Orthorhombic TlHIBr from first principles

TlHIBr was derived from TlHBr2 (I4/mcm; itself a constructed crystal) by replacing 50% of the Br by I in an ordered pattern.

r2SCAN: meta-GGA DFT (our DFT code), gave the structure
HSE06: hybrid DFT (VASP), at the r2SCAN geometry
PBEsol: plane-wave DFT (our DFT code), relaxed for itself
MACE-MPA-0: machine-learned potential, relaxed for itself

Computing times, on virtual CPUs of a shared AMD EPYC server
Method | k-points | One run
r2SCAN (our DFT code) | 5×5×5 | 75 s on 1 CPU
PBEsol (our DFT code) | 5×5×5 | 44 s on 1 CPU
TPSS (VASP) | 5×5×5 | not given
HSE06 (VASP) | 3×3×3 | not given
HISS (our DFT code) | 3×3×3 | 74 s on 1 CPU
MACE-MPA-0 | n/a | under 1 s on 1 CPU
One run is the wall time to compute the 8-atom cell from scratch, at fixed geometry with those k-points, plus any analysis of its bands, orbitals and charges, which differs between methods.

Spin-orbit coupling is left out of the properties listed below, though the crystal holds I and Tl. The formation energy's elemental references include the Br2 molecule and the I2 molecule.

data_TlHIBr
_symmetry_space_group_name_H-M 'Ima2'
_symmetry_Int_Tables_number 46
_cell_length_a 8.191
_cell_length_b 7.813
_cell_length_c 7.857
_cell_angle_alpha 90
_cell_angle_beta 90
_cell_angle_gamma 90
loop_
_atom_site_label
_atom_site_fract_x
_atom_site_fract_y
_atom_site_fract_z
H1 0.25 0.4693 0.2329
I1 0.25 0.6564 0.4228
Br1 0.25 0.3252 0.0929
Tl1 0 0 0.2514

At 0 K, r2SCAN finds a vibration that is very soft or unstable, though local-orbital PBEsol in the program SIESTA finds no imaginary vibration at the zone centre.

Property | r2SCAN | HSE06 | PBEsol | MACE-MPA-0
Band gap (eV) | 2.38 | 2.68 | 1.72 | n/a
Formation energy (eV/atom) | −0.612 | n/a | −0.563 | −0.613
Volume per atom (Å³) | 31.42 | n/a | 29.40 | 33.77
Bulk modulus (GPa) | n/a | n/a | 15 | 10
Harmonic-mean electron mass (m_e) | 0.316 | n/a | 0.260 | n/a
Harmonic-mean hole mass (m_e) | 0.51 | n/a | 0.43 | n/a

In r2SCAN the gap is direct; the valence edge is mainly I p and Tl s; the conduction edge is mainly Tl p. MN12-L in the program VASP has no result, as it failed a test of convergence.